Relaxed surfaces of IrVO5 (C2/c)

Miller indices refer to the conventional cell with roughly a = 7.7 Å, b = 8.0 Å, c = 7.3 Å, beta = 118.8°. A slab's termination, or an adsorbate's site, needn't be the most stable one. Unless it was free, the lattice is the bulk crystal's, which may come from another functional.

A (110) slab (4 Ir, 20 O and 4 V atoms), relaxed in RPBE with the first 18 atoms held:
28
Lattice="5.6326 0 0 -2.2792 6.9526 0 0 0 27.0124" pbc="T T F"
O -0.306 1.825 10.666
Ir 0 0 10.89
Ir -1.14 3.476 10.89
O 3.659 5.128 11.115
O 3.134 2.55 12.022
O 1.843 6.939 12.196
O 1.284 0.4 12.348
O -0.048 3.813 12.512
V 2.861 1.016 12.761
V -0.033 3.918 14.252
O 2.876 1.121 14.5
O 1.544 4.534 14.664
O -1.294 4.948 14.816
O -0.306 2.384 14.99
O 2.522 6.759 15.898
Ir 3.968 1.458 16.122
Ir 2.828 4.934 16.122
O 3.134 3.109 16.347
O 0.428 5.986 7.367
V 0.416 5.927 8.963
O -0.117 4.241 9.449
O 2.02 6.484 9.531
O 1.422 0.075 9.551
O 1.406 4.859 17.461
O -1.471 5.403 17.482
O 2.946 0.693 17.563
V 0.133 5.96 18.049
O 0.121 5.901 19.646

A (110) slab (4 Ir, 20 O and 4 V atoms), relaxed in RPBE with the first 22 atoms held:
28
Lattice="5.6326 0 0 -2.2792 6.9526 0 0 0 27.0124" pbc="T T F"
O 0.428 5.986 6.117
V 0.416 5.927 7.713
O -0.117 4.241 8.199
O 1.422 0.075 8.301
O 2.02 6.484 8.281
O -0.306 1.825 9.416
Ir 0 0 9.64
Ir -1.14 3.476 9.64
O 3.659 5.128 9.865
O 3.134 2.55 10.772
O 1.843 6.939 10.946
O 1.284 0.4 11.098
O -0.048 3.813 11.262
V 2.861 1.016 11.511
V -0.033 3.918 13.002
O 2.876 1.121 13.25
O 1.544 4.534 13.414
O -1.294 4.948 13.566
O -0.306 2.384 13.74
O 2.522 6.759 14.648
Ir 3.968 1.458 14.872
Ir 2.828 4.934 14.872
O 3.225 3.126 15.204
O 1.398 4.852 16.194
O -1.474 5.443 16.23
O 2.941 0.693 16.311
V 0.134 5.963 16.797
O 0.126 5.902 18.394

A (110) slab with H added as an adsorbate (1 H, 4 Ir, 20 O and 4 V atoms), relaxed in RPBE with the first 22 atoms held:
29
Lattice="5.6326 0 0 -2.2792 6.9526 0 0 0 27.0124" pbc="T T F"
O 0.428 5.986 6.117
V 0.416 5.927 7.713
O -0.117 4.241 8.199
O 1.422 0.075 8.301
O 2.02 6.484 8.281
O -0.306 1.825 9.416
Ir 0 0 9.64
Ir -1.14 3.476 9.64
O 3.659 5.128 9.865
O 3.134 2.55 10.772
O 1.843 6.939 10.946
O 1.284 0.4 11.098
O -0.048 3.813 11.262
V 2.861 1.016 11.511
V -0.033 3.918 13.002
O 2.876 1.121 13.25
O 1.544 4.534 13.414
O -1.294 4.948 13.566
O -0.306 2.384 13.74
O 2.522 6.759 14.648
Ir 3.968 1.458 14.872
Ir 2.828 4.934 14.872
O 3.217 3.121 15.294
O 2.75 0.582 16.197
O 1.293 4.91 16.192
O -1.491 5.452 16.33
V 0.086 5.952 16.792
O 0.117 5.958 18.6
H 0.991 5.884 19.023

A (110) slab with H added as an adsorbate (1 H, 4 Ir, 20 O and 4 V atoms), relaxed in RPBE with the first 22 atoms held:
29
Lattice="5.6326 0 0 -2.2792 6.9526 0 0 0 27.0124" pbc="T T F"
O 0.428 5.986 6.117
V 0.416 5.927 7.713
O -0.117 4.241 8.199
O 1.422 0.075 8.301
O 2.02 6.484 8.281
O -0.306 1.825 9.416
Ir 0 0 9.64
Ir -1.14 3.476 9.64
O 3.659 5.128 9.865
O 3.134 2.55 10.772
O 1.843 6.939 10.946
O 1.284 0.4 11.098
O -0.048 3.813 11.262
V 2.861 1.016 11.511
V -0.033 3.918 13.002
O 2.876 1.121 13.25
O 1.544 4.534 13.414
O -1.294 4.948 13.566
O -0.306 2.384 13.74
O 2.522 6.759 14.648
Ir 3.968 1.458 14.872
Ir 2.828 4.934 14.872
O 3.233 3.13 15.27
O 2.891 0.689 16.333
O 1.437 4.88 16.311
O -1.541 5.428 16.478
V 0.255 6.017 16.904
H 3.555 5.24 17.27
O 0.279 6.011 18.503

A (110) slab with OH added as an adsorbate (1 H, 4 Ir, 21 O and 4 V atoms), relaxed in RPBE with the first 22 atoms held:
30
Lattice="5.6326 0 0 -2.2792 6.9526 0 0 0 27.0124" pbc="T T F"
O 0.428 5.986 6.117
V 0.416 5.927 7.713
O -0.117 4.241 8.199
O 1.422 0.075 8.301
O 2.02 6.484 8.281
O -0.306 1.825 9.416
Ir 0 0 9.64
Ir -1.14 3.476 9.64
O 3.659 5.128 9.865
O 3.134 2.55 10.772
O 1.843 6.939 10.946
O 1.284 0.4 11.098
O -0.048 3.813 11.262
V 2.861 1.016 11.511
V -0.033 3.918 13.002
O 2.876 1.121 13.25
O 1.544 4.534 13.414
O -1.294 4.948 13.566
O -0.306 2.384 13.74
O 2.522 6.759 14.648
Ir 3.968 1.458 14.872
Ir 2.828 4.934 14.872
O 3.093 3.078 15.035
O 2.677 0.6 16.073
O 1.403 4.885 16.187
O -1.516 5.263 16.268
O -0.567 1.849 16.43
V 0.076 5.947 16.751
H 4.52 1.681 17.225
O 0.099 6.02 18.356

A (110) slab with N added as an adsorbate (4 Ir, 1 N, 20 O and 4 V atoms), relaxed in RPBE with the first 22 atoms held:
29
Lattice="5.6326 0 0 -2.2792 6.9526 0 0 0 27.0124" pbc="T T F"
O 0.428 5.986 6.117
V 0.416 5.927 7.713
O -0.117 4.241 8.199
O 1.422 0.075 8.301
O 2.02 6.484 8.281
O -0.306 1.825 9.416
Ir 0 0 9.64
Ir -1.14 3.476 9.64
O 3.659 5.128 9.865
O 3.134 2.55 10.772
O 1.843 6.939 10.946
O 1.284 0.4 11.098
O -0.048 3.813 11.262
V 2.861 1.016 11.511
V -0.033 3.918 13.002
O 2.876 1.121 13.25
O 1.544 4.534 13.414
O -1.294 4.948 13.566
O -0.306 2.384 13.74
O 2.522 6.759 14.648
Ir 3.968 1.458 14.872
Ir 2.828 4.934 14.872
O 3.086 3.105 15.21
O 1.393 4.902 16.261
O -1.479 5.459 16.31
O 3.134 0.726 16.75
N 4.292 1.298 16.795
V 0.08 5.698 17.034
O 0.041 5.297 18.58

A (110) slab with N added as an adsorbate (4 Ir, 1 N, 20 O and 4 V atoms), relaxed in RPBE with the first 22 atoms held:
29
Lattice="5.6326 0 0 -2.2792 6.9526 0 0 0 27.0124" pbc="T T F"
O 0.428 5.986 6.117
V 0.416 5.927 7.713
O -0.117 4.241 8.199
O 1.422 0.075 8.301
O 2.02 6.484 8.281
O -0.306 1.825 9.416
Ir 0 0 9.64
Ir -1.14 3.476 9.64
O 3.659 5.128 9.865
O 3.134 2.55 10.772
O 1.843 6.939 10.946
O 1.284 0.4 11.098
O -0.048 3.813 11.262
V 2.861 1.016 11.511
V -0.033 3.918 13.002
O 2.876 1.121 13.25
O 1.544 4.534 13.414
O -1.294 4.948 13.566
O -0.306 2.384 13.74
O 2.522 6.759 14.648
Ir 3.968 1.458 14.872
Ir 2.828 4.934 14.872
O 2.808 3.074 14.986
O 2.522 0.535 15.831
N 4.822 2.013 16.222
O 1.373 4.901 16.18
O -1.57 5.177 16.304
V 0.041 5.949 16.688
O 0.139 6.174 18.271

A (110) slab with N added as an adsorbate (4 Ir, 1 N, 20 O and 4 V atoms), relaxed in RPBE with the first 22 atoms held:
29
Lattice="5.6326 0 0 -2.2792 6.9526 0 0 0 27.0124" pbc="T T F"
O 0.428 5.986 6.117
V 0.416 5.927 7.713
O -0.117 4.241 8.199
O 1.422 0.075 8.301
O 2.02 6.484 8.281
O -0.306 1.825 9.416
Ir 0 0 9.64
Ir -1.14 3.476 9.64
O 3.659 5.128 9.865
O 3.134 2.55 10.772
O 1.843 6.939 10.946
O 1.284 0.4 11.098
O -0.048 3.813 11.262
V 2.861 1.016 11.511
V -0.033 3.918 13.002
O 2.876 1.121 13.25
O 1.544 4.534 13.414
O -1.294 4.948 13.566
O -0.306 2.384 13.74
O 2.522 6.759 14.648
Ir 3.968 1.458 14.872
Ir 2.828 4.934 14.872
O 3.215 3.116 15.301
O 2.798 0.615 16.248
O 1.338 4.885 16.206
O -1.447 5.453 16.284
V 0.115 5.959 16.749
N 0.28 5.953 18.724
O -0.247 5.319 19.574

A (110) slab with C added as an adsorbate (1 C, 4 Ir, 20 O and 4 V atoms), relaxed in RPBE with the first 22 atoms held:
29
Lattice="5.6326 0 0 -2.2792 6.9526 0 0 0 27.0124" pbc="T T F"
O 0.428 5.986 6.117
V 0.416 5.927 7.713
O -0.117 4.241 8.199
O 1.422 0.075 8.301
O 2.02 6.484 8.281
O -0.306 1.825 9.416
Ir 0 0 9.64
Ir -1.14 3.476 9.64
O 3.659 5.128 9.865
O 3.134 2.55 10.772
O 1.843 6.939 10.946
O 1.284 0.4 11.098
O -0.048 3.813 11.262
V 2.861 1.016 11.511
V -0.033 3.918 13.002
O 2.876 1.121 13.25
O 1.544 4.534 13.414
O -1.294 4.948 13.566
O -0.306 2.384 13.74
O 2.522 6.759 14.648
Ir 3.968 1.458 14.872
Ir 2.828 4.934 14.872
O 3.307 3.124 15.356
C 5.377 0.538 15.649
O 2.617 0.606 16.031
O 1.321 4.924 16.102
O -1.633 5.444 16.337
V 0.048 5.976 16.767
O 0.168 6.067 18.364

A (110) slab with C added as an adsorbate (1 C, 4 Ir, 20 O and 4 V atoms), relaxed in RPBE with the first 22 atoms held:
29
Lattice="5.6326 0 0 -2.2792 6.9526 0 0 0 27.0124" pbc="T T F"
O 0.428 5.986 6.117
V 0.416 5.927 7.713
O -0.117 4.241 8.199
O 1.422 0.075 8.301
O 2.02 6.484 8.281
O -0.306 1.825 9.416
Ir 0 0 9.64
Ir -1.14 3.476 9.64
O 3.659 5.128 9.865
O 3.134 2.55 10.772
O 1.843 6.939 10.946
O 1.284 0.4 11.098
O -0.048 3.813 11.262
V 2.861 1.016 11.511
V -0.033 3.918 13.002
O 2.876 1.121 13.25
O 1.544 4.534 13.414
O -1.294 4.948 13.566
O -0.306 2.384 13.74
O 2.522 6.759 14.648
Ir 3.968 1.458 14.872
Ir 2.828 4.934 14.872
O 2.961 3.105 14.998
O 2.498 0.521 15.844
O 1.367 4.881 16.174
C 4.858 1.887 16.342
O -1.588 5.204 16.316
V 0.041 5.951 16.694
O 0.136 6.156 18.283

A (110) slab with C added as an adsorbate (1 C, 4 Ir, 20 O and 4 V atoms), relaxed in RPBE with the first 22 atoms held:
29
Lattice="5.6326 0 0 -2.2792 6.9526 0 0 0 27.0124" pbc="T T F"
O 0.428 5.986 6.117
V 0.416 5.927 7.713
O -0.117 4.241 8.199
O 1.422 0.075 8.301
O 2.02 6.484 8.281
O -0.306 1.825 9.416
Ir 0 0 9.64
Ir -1.14 3.476 9.64
O 3.659 5.128 9.865
O 3.134 2.55 10.772
O 1.843 6.939 10.946
O 1.284 0.4 11.098
O -0.048 3.813 11.262
V 2.861 1.016 11.511
V -0.033 3.918 13.002
O 2.876 1.121 13.25
O 1.544 4.534 13.414
O -1.294 4.948 13.566
O -0.306 2.384 13.74
O 2.522 6.759 14.648
Ir 3.968 1.458 14.872
Ir 2.828 4.934 14.872
O 3.171 3.154 15.237
O 1.353 4.919 16.219
C 3.033 0.813 16.303
O -1.515 5.321 16.372
V -0.013 5.323 17.184
O 2.551 0.485 17.344
O -0.065 4.489 18.554

A (110) slab with O added as an adsorbate (4 Ir, 21 O and 4 V atoms), relaxed in RPBE with the first 22 atoms held:
29
Lattice="5.6326 0 0 -2.2792 6.9526 0 0 0 27.0124" pbc="T T F"
O 0.428 5.986 6.117
V 0.416 5.927 7.713
O -0.117 4.241 8.199
O 1.422 0.075 8.301
O 2.02 6.484 8.281
O -0.306 1.825 9.416
Ir 0 0 9.64
Ir -1.14 3.476 9.64
O 3.659 5.128 9.865
O 3.134 2.55 10.772
O 1.843 6.939 10.946
O 1.284 0.4 11.098
O -0.048 3.813 11.262
V 2.861 1.016 11.511
V -0.033 3.918 13.002
O 2.876 1.121 13.25
O 1.544 4.534 13.414
O -1.294 4.948 13.566
O -0.306 2.384 13.74
O 2.522 6.759 14.648
Ir 3.968 1.458 14.872
Ir 2.828 4.934 14.872
O 2.937 3.062 15.017
O 2.595 0.583 15.903
O 4.974 1.924 16.241
O 1.383 4.888 16.175
O -1.534 5.235 16.292
V 0.06 5.945 16.708
O 0.147 6.125 18.298

A (110) slab with CO added as an adsorbate (1 C, 4 Ir, 21 O and 4 V atoms), relaxed in RPBE with the first 22 atoms held:
30
Lattice="5.6326 0 0 -2.2792 6.9526 0 0 0 27.0124" pbc="T T F"
O 0.428 5.986 6.117
V 0.416 5.927 7.713
O -0.117 4.241 8.199
O 1.422 0.075 8.301
O 2.02 6.484 8.281
O -0.306 1.825 9.416
Ir 0 0 9.64
Ir -1.14 3.476 9.64
O 3.659 5.128 9.865
O 3.134 2.55 10.772
O 1.843 6.939 10.946
O 1.284 0.4 11.098
O -0.048 3.813 11.262
V 2.861 1.016 11.511
V -0.033 3.918 13.002
O 2.876 1.121 13.25
O 1.544 4.534 13.414
O -1.294 4.948 13.566
O -0.306 2.384 13.74
O 2.522 6.759 14.648
Ir 3.968 1.458 14.872
Ir 2.828 4.934 14.872
O 3.045 3.107 15.061
O 2.54 0.566 15.94
O 1.367 4.874 16.18
O -1.568 5.246 16.318
C 4.939 1.798 16.51
V 0.053 5.952 16.716
O -0.162 1.995 17.5
O 0.114 6.097 18.318

A (110) slab with CO added as an adsorbate (1 C, 4 Ir, 21 O and 4 V atoms), relaxed in RPBE with the first 22 atoms held:
30
Lattice="5.6326 0 0 -2.2792 6.9526 0 0 0 27.0124" pbc="T T F"
O 0.428 5.986 6.117
V 0.416 5.927 7.713
O -0.117 4.241 8.199
O 1.422 0.075 8.301
O 2.02 6.484 8.281
O -0.306 1.825 9.416
Ir 0 0 9.64
Ir -1.14 3.476 9.64
O 3.659 5.128 9.865
O 3.134 2.55 10.772
O 1.843 6.939 10.946
O 1.284 0.4 11.098
O -0.048 3.813 11.262
V 2.861 1.016 11.511
V -0.033 3.918 13.002
O 2.876 1.121 13.25
O 1.544 4.534 13.414
O -1.294 4.948 13.566
O -0.306 2.384 13.74
O 2.522 6.759 14.648
Ir 3.968 1.458 14.872
Ir 2.828 4.934 14.872
O 2.819 3.042 15.511
O 2.983 0.457 16.278
C 1.662 3.159 16.332
O 1.39 4.491 16.271
O -1.491 5.288 16.345
O 1.056 2.311 16.908
V 0.032 5.905 16.901
O 0.033 5.938 18.493

A (110) slab with CO added as an adsorbate (1 C, 4 Ir, 21 O and 4 V atoms), relaxed in RPBE with the first 22 atoms held:
30
Lattice="5.6326 0 0 -2.2792 6.9526 0 0 0 27.0124" pbc="T T F"
O 0.428 5.986 6.117
V 0.416 5.927 7.713
O -0.117 4.241 8.199
O 1.422 0.075 8.301
O 2.02 6.484 8.281
O -0.306 1.825 9.416
Ir 0 0 9.64
Ir -1.14 3.476 9.64
O 3.659 5.128 9.865
O 3.134 2.55 10.772
O 1.843 6.939 10.946
O 1.284 0.4 11.098
O -0.048 3.813 11.262
V 2.861 1.016 11.511
V -0.033 3.918 13.002
O 2.876 1.121 13.25
O 1.544 4.534 13.414
O -1.294 4.948 13.566
O -0.306 2.384 13.74
O 2.522 6.759 14.648
Ir 3.968 1.458 14.872
Ir 2.828 4.934 14.872
O 3.197 3.113 15.354
O 1.303 4.854 16.226
O 3.059 0.596 16.431
O -1.493 5.492 16.458
V 0.881 6.089 17.271
C -1.784 5.897 17.65
O 2.667 6.168 18.116
O -0.727 6.068 18.422

A (110) slab (4 Ir, 20 O and 4 V atoms, net moment 0.6 μB), relaxed in r2SCAN with the first 16 atoms held:
28
Lattice="5.397 0 0 -2.4959 6.7693 0 0 0 26.8591" pbc="T T F"
Ir 0 0 10.921
Ir -1.248 3.385 10.921
O 3.274 4.985 11.154
O 1.331 6.663 12.098
O 3.017 2.495 12.259
O 0.052 3.895 12.298
O 1.094 0.435 12.489
V 2.701 0.928 12.849
V 0.206 3.853 14.01
O 1.814 4.347 14.37
O 2.856 0.887 14.561
O -0.11 2.287 14.6
O -0.919 4.888 14.761
O 2.534 6.567 15.705
Ir 4.155 1.397 15.938
Ir 2.907 4.782 15.938
O 0.027 5.969 7.415
V 0.147 5.814 8.979
O -0.38 4.157 9.396
O 1.796 6.255 9.424
O 1.539 0.173 9.796
O -0.473 1.763 10.596
O 3.38 3.019 16.263
O 1.368 4.609 17.063
O -1.384 5.296 17.435
O 3.288 0.625 17.463
V 0.265 5.737 17.88
O 0.384 5.582 19.444

A (110) slab (4 Ir, 20 O and 4 V atoms, net moment 0.2 μB), relaxed in r2SCAN with the first 14 atoms held:
28
Lattice="5.397 0 0 -2.4959 6.7693 0 0 0 26.8591" pbc="T T F"
O 0.027 5.969 6.165
V 0.147 5.814 7.729
O -0.38 4.157 8.146
O 1.796 6.255 8.174
O 1.539 0.173 8.546
O -0.473 1.763 9.346
Ir 0 0 9.671
Ir -1.248 3.385 9.671
O 3.274 4.985 9.904
O 1.331 6.663 10.848
O 3.017 2.495 11.009
O 0.052 3.895 11.048
O 1.094 0.435 11.239
V 2.701 0.928 11.599
V 0.025 3.669 12.809
O -0.433 2.097 13.248
O 2.668 0.79 13.371
O 1.595 4.038 13.377
O -1.101 4.708 13.533
O 2.427 6.427 14.454
Ir 3.925 1.185 14.711
Ir 2.803 4.621 14.839
O 3.267 2.821 15.184
O 1.347 4.485 16.051
O -1.431 5.172 16.238
O 3.203 0.454 16.315
V 0.186 5.595 16.792
O 0.244 5.483 18.364

A (110) slab with H added as an adsorbate (1 H, 8 Ir, 40 O and 8 V atoms, net moment 1.3 μB), relaxed in r2SCAN with the first 28 atoms held:
57
Lattice="2.901 6.7693 0 -7.8929 6.7693 0 0 0 26.8591" pbc="T T F"
O -5.37 5.969 6.165
O 0.027 5.969 6.165
V -5.25 5.814 7.729
V 0.147 5.814 7.729
O -0.38 4.157 8.146
O -2.876 10.926 8.146
O -3.601 6.255 8.174
O 1.796 6.255 8.174
O -6.353 6.942 8.546
O -0.956 6.942 8.546
O -0.473 1.763 9.346
O -2.969 8.532 9.346
Ir 0 0 9.671
Ir -1.248 3.385 9.671
Ir -2.496 6.769 9.671
Ir -3.744 10.154 9.671
O -2.123 4.985 9.904
O -4.619 11.754 9.904
O -4.066 6.663 10.848
O 1.331 6.663 10.848
O -2.38 2.495 11.009
O 0.052 3.895 11.048
O -4.876 9.264 11.009
O -2.444 10.665 11.048
O -6.799 7.204 11.239
O -1.402 7.204 11.239
V -5.192 7.698 11.599
V 0.205 7.698 11.599
V 0.035 3.707 12.808
V -2.467 10.439 12.815
O -0.392 2.121 13.254
O -2.934 8.881 13.285
O -3.806 4.067 13.378
O 1.604 4.094 13.372
O 0.165 7.547 13.377
O -5.212 7.565 13.368
O -1.1 4.733 13.517
O -3.6 11.469 13.537
O 2.496 6.48 14.44
O -2.997 6.419 14.537
Ir -3.984 7.971 14.729
Ir 1.46 7.98 14.666
Ir -2.6 4.629 14.834
Ir -5.074 11.419 14.824
O -2.109 2.86 15.143
O -4.702 9.586 15.227
O -4.03 4.478 16.119
O 1.303 4.57 16.07
O 0.569 7.169 16.199
O -3.923 11.959 16.239
O -1.382 5.175 16.281
O -4.727 7.237 16.336
V -5.199 5.591 16.805
V 0.165 5.613 16.776
O -5.179 5.49 18.387
O 0.278 5.593 18.535
H -0.46 5.301 19.082

A (110) slab (8 Ir, 40 O and 8 V atoms, net moment 0.8 μB), relaxed in r2SCAN with the first 28 atoms held:
56
Lattice="2.901 6.7693 0 -7.8929 6.7693 0 0 0 26.8591" pbc="T T F"
O -5.37 5.969 6.165
O 0.027 5.969 6.165
V -5.25 5.814 7.729
V 0.147 5.814 7.729
O -0.38 4.157 8.146
O -2.876 10.926 8.146
O -3.601 6.255 8.174
O 1.796 6.255 8.174
O -6.353 6.942 8.546
O -0.956 6.942 8.546
O -0.473 1.763 9.346
O -2.969 8.532 9.346
Ir 0 0 9.671
Ir -1.248 3.385 9.671
Ir -2.496 6.769 9.671
Ir -3.744 10.154 9.671
O -2.123 4.985 9.904
O -4.619 11.754 9.904
O -4.066 6.663 10.848
O 1.331 6.663 10.848
O -2.38 2.495 11.009
O 0.052 3.895 11.048
O -4.876 9.264 11.009
O -2.444 10.665 11.048
O -6.799 7.204 11.239
O -1.402 7.204 11.239
V -5.192 7.698 11.599
V 0.205 7.698 11.599
V 0.028 3.672 12.81
V -2.476 10.429 12.808
O -0.425 2.103 13.249
O -2.938 8.857 13.255
O -3.813 4.034 13.381
O 1.601 4.041 13.383
O -5.226 7.562 13.371
O 0.175 7.564 13.37
O -1.096 4.713 13.535
O -3.611 11.462 13.522
O 2.44 6.443 14.437
O -3.002 6.401 14.475
Ir 1.431 7.95 14.717
Ir -3.974 7.954 14.714
Ir -2.596 4.619 14.841
Ir -5.09 11.39 14.839
O -2.129 2.835 15.155
O -4.65 9.57 15.217
O -4.038 4.468 16.077
O 1.346 4.489 16.053
O -3.91 11.94 16.204
O -1.438 5.183 16.255
O -4.69 7.219 16.328
O 0.716 7.228 16.316
V -5.198 5.588 16.795
V 0.18 5.594 16.792
O -5.177 5.471 18.368
O 0.254 5.488 18.364

A (110) slab with S added as an adsorbate (8 Ir, 40 O, 1 S and 8 V atoms, net moment 0.7 μB), relaxed in r2SCAN with the first 28 atoms held:
57
Lattice="2.901 6.7693 0 -7.8929 6.7693 0 0 0 26.8591" pbc="T T F"
O -5.37 5.969 6.165
O 0.027 5.969 6.165
V -5.25 5.814 7.729
V 0.147 5.814 7.729
O -0.38 4.157 8.146
O -2.876 10.926 8.146
O -3.601 6.255 8.174
O 1.796 6.255 8.174
O -6.353 6.942 8.546
O -0.956 6.942 8.546
O -0.473 1.763 9.346
O -2.969 8.532 9.346
Ir 0 0 9.671
Ir -1.248 3.385 9.671
Ir -2.496 6.769 9.671
Ir -3.744 10.154 9.671
O -2.123 4.985 9.904
O -4.619 11.754 9.904
O -4.066 6.663 10.848
O 1.331 6.663 10.848
O -2.38 2.495 11.009
O 0.052 3.895 11.048
O -4.876 9.264 11.009
O -2.444 10.665 11.048
O -6.799 7.204 11.239
O -1.402 7.204 11.239
V -5.192 7.698 11.599
V 0.205 7.698 11.599
V 0.095 3.568 12.813
V -2.399 10.488 12.79
O -0.375 2.01 13.243
O -3.707 4.117 13.247
O 0.093 7.808 13.291
O -2.805 8.909 13.257
O -6.144 10.404 13.326
O -5.081 7.558 13.374
O -3.567 11.525 13.473
O -0.912 4.638 13.657
O 1.936 6.149 13.895
O -2.913 6.366 14.509
Ir 1.502 7.817 14.689
Ir -3.791 8.028 14.707
Ir -5.148 11.4 14.653
Ir -2.562 4.57 14.814
O -2.114 2.822 15.148
O -4.36 9.687 15.283
O -4.2 4.475 15.89
O 1.347 4.45 15.933
O 0.303 7.06 15.937
O -4.146 12.773 15.857
S -7.526 7.601 15.985
O -4.559 7.282 16.348
O -1.585 5.007 16.442
V -5.201 5.702 16.597
V 0.087 5.467 16.68
O -5.379 5.448 18.136
O 0.339 5.564 18.239

A (110) slab with S added as an adsorbate (8 Ir, 40 O, 1 S and 8 V atoms, net moment 1 μB), relaxed in r2SCAN with the first 28 atoms held:
57
Lattice="2.901 6.7693 0 -7.8929 6.7693 0 0 0 26.8591" pbc="T T F"
O -5.37 5.969 6.165
O 0.027 5.969 6.165
V -5.25 5.814 7.729
V 0.147 5.814 7.729
O -0.38 4.157 8.146
O -2.876 10.926 8.146
O -3.601 6.255 8.174
O 1.796 6.255 8.174
O -6.353 6.942 8.546
O -0.956 6.942 8.546
O -0.473 1.763 9.346
O -2.969 8.532 9.346
Ir 0 0 9.671
Ir -1.248 3.385 9.671
Ir -2.496 6.769 9.671
Ir -3.744 10.154 9.671
O -2.123 4.985 9.904
O -4.619 11.754 9.904
O -4.066 6.663 10.848
O 1.331 6.663 10.848
O -2.38 2.495 11.009
O 0.052 3.895 11.048
O -4.876 9.264 11.009
O -2.444 10.665 11.048
O -6.799 7.204 11.239
O -1.402 7.204 11.239
V -5.192 7.698 11.599
V 0.205 7.698 11.599
V -0.221 3.856 12.83
V -2.721 10.654 12.799
O -4.157 11.492 13.101
O -1.673 4.647 13.214
O 0.219 7.547 13.332
O -5.143 7.513 13.351
O -2.902 9.081 13.387
O -0.435 2.296 13.452
O -4.314 4.744 13.543
O 1.063 4.587 13.679
O 2.595 6.624 14.662
O -2.754 6.776 14.722
Ir -2.851 4.875 14.765
Ir 1.396 8.016 14.758
Ir -4.046 8.106 14.752
Ir -5.175 11.541 14.796
O -4.966 9.718 14.944
O -2.804 2.819 15.272
O -3.502 11.776 15.703
O -1.082 4.29 16.002
O 0.257 7.055 16.077
O -4.947 7.413 16.271
S -1.655 2.853 16.411
O 1.798 4.74 16.542
O -3.72 4.851 16.481
V 0.281 5.489 16.795
V -5.242 5.726 16.767
O -0.013 5.561 18.342
O -5.644 5.696 18.294

A (110) slab (8 Ir, 40 O and 8 V atoms, net moment 0.8 μB), relaxed in r2SCAN with the first 28 atoms held:
56
Lattice="2.901 6.7693 0 -7.8929 6.7693 0 0 0 26.8591" pbc="T T F"
O -5.37 5.969 6.165
O 0.027 5.969 6.165
V -5.25 5.814 7.729
V 0.147 5.814 7.729
O -0.38 4.157 8.146
O -2.876 10.926 8.146
O -3.601 6.255 8.174
O 1.796 6.255 8.174
O -6.353 6.942 8.546
O -0.956 6.942 8.546
O -0.473 1.763 9.346
O -2.969 8.532 9.346
Ir 0 0 9.671
Ir -1.248 3.385 9.671
Ir -2.496 6.769 9.671
Ir -3.744 10.154 9.671
O -2.123 4.985 9.904
O -4.619 11.754 9.904
O -4.066 6.663 10.848
O 1.331 6.663 10.848
O -2.38 2.495 11.009
O 0.052 3.895 11.048
O -4.876 9.264 11.009
O -2.444 10.665 11.048
O -6.799 7.204 11.239
O -1.402 7.204 11.239
V -5.192 7.698 11.599
V 0.205 7.698 11.599
V -0.201 3.709 12.804
V -2.675 10.513 12.806
O -4.014 11.445 13.243
O -0.546 2.105 13.259
O -1.523 4.655 13.263
O -2.997 8.914 13.269
O -5.232 7.526 13.369
O 0.128 7.54 13.367
O -4.189 4.324 13.625
O 1.187 4.25 13.62
O 2.32 6.496 14.589
O -2.948 6.574 14.594
Ir -4.056 8.019 14.752
Ir 1.307 8.019 14.75
Ir -5.204 11.457 14.838
Ir -2.701 4.701 14.859
O -2.362 2.859 15.117
O -4.816 9.66 15.066
O -1.182 5.124 15.893
O -3.671 11.937 15.865
O 1.582 4.634 16.404
O -3.834 4.655 16.388
O 0.588 7.349 16.379
O -4.779 7.36 16.37
V -5.217 5.682 16.817
V 0.205 5.659 16.821
O -5.476 5.599 18.37
O -0.062 5.564 18.37

A (11-1) slab (6 Ir, 30 O and 6 V atoms, net moment 0.1 μB), relaxed in r2SCAN with the first 16 atoms held:
42
Lattice="5.397 0 0 -2.4896 6.9312 0 0 0 28.8445" pbc="T T F"
O 2.554 1.275 11.764
O -0.361 5.585 12.18
O 1.583 3.744 12.744
O 0.123 0.281 12.75
O -1.081 3.087 12.866
V 2.709 2.486 12.975
Ir 0.013 4.522 13.633
V 2.714 6.559 14.292
O 1.106 5.958 14.401
O 2.392 1.832 14.517
O -1.558 5.301 14.523
O 0.386 3.46 15.087
O -0.039 0.838 15.503
Ir 1.261 2.187 16.084
O 2.56 3.536 16.664
O 2.135 0.915 17.081
O 0.939 6.304 7.189
O 4.678 1.99 7.388
O -1.71 5.403 7.797
O 1.78 1.44 7.865
V -0.352 6.656 8.031
Ir 0.282 2.327 8.731
O 1.319 3.86 8.855
V 2.998 4.512 9.096
O 4.108 3.338 9.543
O 0.019 6.486 9.702
O 0.263 1.329 10.264
O 2.902 5.574 10.409
Ir -1.196 6.863 11.168
O 0.117 2.53 17.669
V 2.736 4.722 17.874
O -1.062 5.309 17.897
O 1.584 5.944 17.881
Ir -0.007 6.823 18.603
V -0.196 1.926 19.214
O 3.613 1.317 19.344
O 2.349 3.898 19.423
O 0.888 0.668 19.468
O 0.172 5.893 20.256
O 0 3.184 20.48
Ir 1.279 4.535 20.833
O 2.085 4.859 22.277

A (110) slab (6 Ir, 30 O and 6 V atoms, net moment 0.1 μB), relaxed in r2SCAN:
42
Lattice="5.397 0 0 -2.4959 6.7693 0 0 0 31.8767" pbc="T T F"
O 0.198 6.009 7.248
V 0.212 5.903 8.821
O -0.298 4.273 9.285
O 1.82 6.292 9.422
O 1.527 0.255 9.525
O -0.397 1.908 10.39
Ir 0.104 0.118 10.777
Ir -0.996 3.552 10.911
O 3.437 5.093 11.175
O 4.038 0.037 12.098
O 1.315 0.752 12.19
O 0.336 3.915 12.187
O 3.411 2.671 12.42
V 2.891 1.087 12.804
V 0.163 3.829 13.983
O 2.895 0.875 14.508
O 1.672 4.394 14.487
O -0.077 2.283 14.623
O -1.048 4.836 14.592
O 2.576 6.586 15.716
Ir 4.155 1.397 15.938
Ir 2.907 4.782 15.938
O 3.239 2.977 16.161
O 2.991 0.511 17.254
O 1.466 4.728 17.285
O 0.019 1.919 17.369
O -1.254 5.17 17.39
V 0.255 5.735 17.893
V 0.023 1.707 19.072
O 4.9 0.123 19.457
O 1.599 2.042 19.687
O 0.081 5.648 19.689
O 4.272 2.758 19.778
O 2.378 4.47 20.702
Ir 1.413 6.012 20.965
Ir 2.81 2.676 21.1
O 3.311 0.886 21.486
O 1.386 2.539 22.352
O 3.995 3.272 22.455
O 0.716 5.29 22.592
V 0.206 3.661 23.056
O 0.22 3.555 24.628
